Relaxed surfaces of ThCsSc2Te2 (P4/mmm)

Miller indices refer to the conventional cell with roughly a = 4.0 Å, c = 11.7 Å. A slab's termination, or an adsorbate's site, needn't be the most stable one. Unless it was free, the lattice is the bulk crystal's, which may come from another functional.

A (001) slab (2 Cs, 4 Sc, 4 Te and 2 Th atoms), relaxed in r2SCAN:
12
Lattice="5.4965 0 0 0 5.4965 0 0 0 28.5312" pbc="T T F"
Cs 2.748 0 8.284
Te 0 0 10.981
Te 2.748 2.748 10.981
Sc 0 2.748 12.189
Sc 2.748 0 12.261
Th 0 0 14.266
Th 2.748 2.748 14.266
Sc 2.748 0 16.342
Sc 0 2.748 16.27
Te 0 0 17.551
Te 2.748 2.748 17.551
Cs 0 2.748 20.247

A (001) slab with Sc2Te2Th beyond the crystal's formula (1 Cs, 4 Sc, 4 Te and 2 Th atoms), relaxed in r2SCAN:
11
Lattice="3.8866 0 0 0 3.8866 0 0 0 35.1194" pbc="T T F"
Te 0 0 8.211
Sc 1.943 1.943 9.321
Th 0 0 11.458
Sc 1.943 1.943 13.49
Te 0 0 14.779
Cs 1.943 1.943 17.56
Te 0 0 20.34
Sc 1.943 1.943 21.629
Th 0 0 23.662
Sc 1.943 1.943 25.798
Te 0 0 26.908
